Relaxed structures: R-3 In6WO12(0001) on P-3m1 Mg3Sb2(0001)

1 cell of In6WO12(0001) on 4 of Mg3Sb2(0001), with [1-210] along [11-20]; the film is strained by −4.0% and −4.0% in the plane and +4.2% along its normal. The learned potential PET-MAD placed the film on the substrate, for up to three pairs of terminations. DFT then relaxed up to 6 Å on each side of the interface, with the rest of the substrate held and the rest of the film rigid, and the same atoms of each slab alone.

The interface (42 In, 48 Mg, 84 O, 32 Sb and 7 W atoms), relaxed in r2SCAN+rVV10:
213
Lattice="9.1181 0 0 -4.5591 7.8965 0 0 0 64" pbc="T T F"
Mg 2.277 1.322 7.333
Mg 6.837 1.322 7.333
Mg -0.002 5.27 7.333
Mg 4.557 5.27 7.333
Sb -0.002 2.638 8.045
Sb 4.557 2.638 8.045
Sb -2.281 6.586 8.045
Sb 2.278 6.586 8.045
Mg 0.008 0.003 9.781
Mg 4.567 0.003 9.781
Mg -2.272 3.952 9.781
Mg 2.287 3.952 9.781
Sb 2.28 1.315 11.37
Sb 6.839 1.315 11.37
Sb 0.001 5.263 11.37
Sb 4.56 5.263 11.37
Mg 0 2.632 12.376
Mg 4.559 2.632 12.376
Mg -2.28 6.58 12.376
Mg 2.279 6.58 12.376
Mg 2.28 1.316 14.293
Mg 6.839 1.316 14.293
Mg 0 5.264 14.293
Mg 4.559 5.264 14.293
Sb 0 2.632 15.299
Sb 4.559 2.632 15.299
Sb -2.28 6.58 15.299
Sb 2.279 6.58 15.299
Mg 0 0 16.936
Mg 4.559 0 16.936
Mg -2.279 3.948 16.936
Mg 2.28 3.948 16.936
Sb 2.28 1.316 18.573
Sb 6.839 1.316 18.573
Sb 0 5.264 18.573
Sb 4.559 5.264 18.573
Mg 0 2.632 19.579
Mg 4.559 2.632 19.579
Mg -2.28 6.58 19.579
Mg 2.279 6.58 19.579
Mg 2.28 1.316 21.496
Mg 6.839 1.316 21.496
Mg 0 5.264 21.496
Mg 4.559 5.264 21.496
Sb 0 2.632 22.502
Sb 4.559 2.632 22.502
Sb -2.28 6.58 22.502
Sb 2.279 6.58 22.502
Mg 0 0 24.139
Mg 4.559 0 24.139
Mg -2.279 3.948 24.139
Mg 2.28 3.948 24.139
Sb 2.28 1.316 25.776
Sb 6.839 1.316 25.776
Sb 0 5.264 25.776
Sb 4.559 5.264 25.776
Mg 0 2.632 26.782
Mg 4.559 2.632 26.782
Mg -2.28 6.58 26.782
Mg 2.279 6.58 26.782
Mg 2.28 1.316 28.699
Mg 6.839 1.316 28.699
Mg 0 5.264 28.699
Mg 4.559 5.264 28.699
Sb 2.279 6.584 29.552
Sb 0.022 2.622 29.762
Sb 4.529 2.621 29.76
Sb -2.279 6.611 29.759
Mg 2.37 4.252 31.277
Mg 0.245 7.691 31.287
Mg 4.278 7.816 31.264
Mg -2.266 3.957 31.474
Sb 6.768 1.171 32.965
Sb 0.228 5.273 32.981
Sb 4.47 5.456 32.978
Mg -0.29 2.711 34.022
Mg 4.798 2.892 34.019
Mg -2.155 6.289 34.015
Sb 2.305 1.334 34.731
Mg 2.296 6.607 34.783
O -1.178 2.785 35.801
O 5.295 3.631 35.8
O -1.766 5.501 35.801
O 5.764 0 36.251
O 1.73 5.008 36.257
O 3.969 6.912 36.254
W -2.257 3.974 36.79
In 7.522 0.792 37.017
In 4.356 1.486 37.044
In 1.152 3.049 37.047
In 3.775 4.994 37.017
In 0.167 6.138 37.019
In -3.158 7.39 37.041
O 0.31 1.248 37.675
O 3.218 3.116 37.676
O -1.178 7.562 37.678
O 6.293 2.445 37.922
O -0.652 4.245 37.923
O 5.822 5.23 37.92
O 7.351 0.217 39.116
O 3.363 5.43 39.116
O 0.753 6.277 39.117
O 4.225 1.472 39.456
O 1.229 2.944 39.453
O -3.106 7.509 39.453
In 0.188 1.11 39.918
In 3.158 3.291 39.92
In -0.998 7.525 39.921
In 6.073 1.964 40.216
In -0.12 4.298 40.217
In 5.513 5.665 40.216
W 2.302 6.608 40.231
O -1.149 2.477 40.681
O 5.011 3.766 40.681
O -1.513 5.683 40.681
O 1.729 5.133 41.243
O 3.866 6.847 41.243
O 1.314 7.841 41.243
O 3.278 0.112 42.114
O 0.749 1.116 42.11
O 2.883 2.804 42.112
O 6.073 2.25 42.594
O -0.368 4.155 42.595
O 5.762 5.524 42.594
In -0.942 2.271 43.026
In 4.729 3.69 43.024
In -1.438 5.967 43.027
W 2.302 1.344 43.202
In 5.546 0.417 43.379
In 1.485 4.617 43.377
In 4.434 6.894 43.378
O 7.651 0.437 43.809
O 3.402 5.062 43.809
O 0.415 6.429 43.807
O 3.857 1.575 44.29
O 1.326 2.574 44.291
O -2.835 7.779 44.291
O -1.281 2.744 45.222
O 5.308 3.748 45.219
O -1.676 5.436 45.221
O 5.762 0.259 45.702
O 1.514 4.882 45.703
O 4.191 6.788 45.704
In 7.68 0.702 46.136
In 3.617 4.904 46.135
In 0.169 6.322 46.133
W -2.257 3.976 46.31
In 4.434 1.63 46.486
In 0.987 3.049 46.487
In -3.074 7.25 46.486
O 0.415 1.165 46.916
O 3.091 3.069 46.918
O -1.157 7.694 46.918
O 6.283 2.515 47.4
O -0.702 4.207 47.398
O 5.885 5.206 47.4
O 7.442 0.172 48.329
O 3.278 5.376 48.331
O 0.749 6.38 48.327
O 4.191 1.523 48.812
O 1.203 2.892 48.811
O -3.045 7.514 48.812
In 0.169 1.058 49.241
In 3.121 3.335 49.244
In -0.942 7.536 49.243
W 2.302 6.608 49.419
In 6.044 1.985 49.594
In -0.125 4.262 49.594
In 5.546 5.681 49.596
O -1.157 2.429 50.026
O 4.974 3.797 50.024
O -1.468 5.701 50.026
O 1.724 5.147 50.508
O 3.857 6.839 50.507
O 1.326 7.839 50.508
O 3.278 0.112 51.439
O 0.749 1.116 51.436
O 2.883 2.804 51.438
O 6.076 2.236 51.889
O -0.358 4.168 51.89
O 5.746 5.527 51.889
In -0.954 2.308 52.375
In 4.762 3.684 52.372
In -1.463 5.941 52.375
W 2.301 1.345 52.49
In 5.549 0.416 52.697
In 1.483 4.624 52.698
In 4.429 6.892 52.697
O 7.649 0.442 53.114
O 3.404 5.061 53.116
O 0.412 6.429 53.116
O 3.864 1.495 53.6
O 1.389 2.623 53.6
O -2.911 7.813 53.599
O -1.191 2.794 54.529
O 5.304 3.644 54.526
O -1.769 5.494 54.526
O 5.805 0.229 55.099
O 1.517 4.937 55.096
O 4.141 6.765 55.094
In 7.747 0.789 55.343
In 3.658 4.802 55.345
In 0.058 6.336 55.346
In 4.413 1.674 55.742
In 0.958 3.011 55.741
In -3.029 7.245 55.739
W -2.261 3.976 55.841
O 0.435 1.116 56.317
O 3.034 3.075 56.319
O -1.127 7.741 56.319
O 6.286 2.452 56.668
O -0.651 4.253 56.661
O 5.817 5.235 56.662

The strained slab of R-3 In6WO12(0001) alone (42 In, 84 O and 7 W atoms), relaxed in r2SCAN+rVV10:
133
Lattice="9.1181 0 0 -4.5591 7.8965 0 0 0 34.56" pbc="T T F"
O -1.193 2.736 6.939
O 5.255 3.685 6.938
O -1.707 5.522 6.939
O 5.74 0.216 7.281
O 1.568 4.891 7.281
O 4.165 6.837 7.281
W -2.254 3.981 7.757
In 7.638 0.709 7.863
In 3.642 4.946 7.863
In 0.192 6.288 7.863
In 4.545 1.623 8.242
In 0.946 3.153 8.241
In -3.138 7.167 8.242
O 0.469 1.191 8.485
O 3.086 3.017 8.485
O -1.2 7.734 8.485
O 6.386 2.453 9.061
O -0.694 4.331 9.061
O 5.78 5.158 9.061
O 7.542 0.128 9.999
O 3.188 5.319 9.999
O 0.742 6.494 9.999
O 4.198 1.534 10.467
O 1.196 2.896 10.466
O -3.04 7.512 10.467
In 0.186 1.063 10.898
In 3.116 3.325 10.9
In -0.948 7.553 10.901
W 2.304 6.612 11.115
In 6.07 2.023 11.218
In -0.164 4.271 11.218
In 5.566 5.646 11.218
O -1.136 2.43 11.699
O 4.962 3.787 11.699
O -1.472 5.724 11.7
O 1.69 5.152 12.16
O 3.875 6.809 12.16
O 1.348 7.874 12.16
O 3.28 0.115 13.082
O 0.751 1.119 13.078
O 2.885 2.807 13.08
O 6.074 2.253 13.563
O -0.366 4.159 13.563
O 5.763 5.527 13.562
In -0.94 2.275 13.994
In 4.73 3.693 13.992
In -1.437 5.97 13.995
W 2.303 1.347 14.17
In 5.547 0.42 14.347
In 1.486 4.621 14.345
In 4.436 6.897 14.346
O 7.652 0.44 14.777
O 3.404 5.065 14.777
O 0.417 6.433 14.775
O 3.858 1.578 15.258
O 1.327 2.578 15.259
O -2.833 7.783 15.259
O -1.28 2.747 16.19
O 5.31 3.751 16.187
O -1.674 5.439 16.189
O 5.763 0.263 16.67
O 1.515 4.886 16.671
O 4.193 6.791 16.672
In 7.682 0.706 17.104
In 3.619 4.907 17.103
In 0.171 6.325 17.101
W -2.256 3.979 17.278
In 4.436 1.633 17.454
In 0.988 3.052 17.455
In -3.073 7.253 17.454
O 0.417 1.168 17.884
O 3.093 3.072 17.886
O -1.155 7.697 17.886
O 6.285 2.518 18.368
O -0.701 4.21 18.366
O 5.886 5.21 18.368
O 7.444 0.175 19.297
O 3.28 5.379 19.299
O 0.751 6.384 19.295
O 4.193 1.527 19.78
O 1.204 2.895 19.779
O -3.044 7.518 19.78
In 0.171 1.061 20.209
In 3.123 3.338 20.212
In -0.94 7.539 20.211
W 2.303 6.612 20.387
In 6.045 1.989 20.562
In -0.123 4.265 20.563
In 5.547 5.685 20.564
O -1.155 2.433 20.994
O 4.976 3.8 20.992
O -1.466 5.704 20.994
O 1.726 5.151 21.476
O 3.858 6.843 21.475
O 1.327 7.842 21.476
O 3.28 0.115 22.407
O 0.751 1.119 22.404
O 2.885 2.807 22.406
O 6.077 2.24 22.857
O -0.356 4.172 22.858
O 5.747 5.531 22.857
In -0.953 2.312 23.343
In 4.764 3.687 23.34
In -1.462 5.945 23.343
W 2.302 1.348 23.458
In 5.551 0.419 23.666
In 1.484 4.627 23.666
In 4.431 6.896 23.665
O 7.65 0.445 24.082
O 3.406 5.065 24.084
O 0.413 6.432 24.084
O 3.865 1.498 24.568
O 1.39 2.626 24.568
O -2.909 7.816 24.567
O -1.19 2.797 25.497
O 5.306 3.648 25.494
O -1.767 5.498 25.495
O 5.807 0.232 26.067
O 1.518 4.941 26.064
O 4.142 6.769 26.062
In 7.748 0.792 26.311
In 3.66 4.806 26.314
In 0.059 6.34 26.314
In 4.414 1.677 26.71
In 0.959 3.014 26.709
In -3.027 7.249 26.707
W -2.259 3.98 26.809
O 0.437 1.119 27.285
O 3.036 3.078 27.287
O -1.126 7.744 27.287
O 6.287 2.455 27.636
O -0.649 4.256 27.63
O 5.818 5.239 27.631
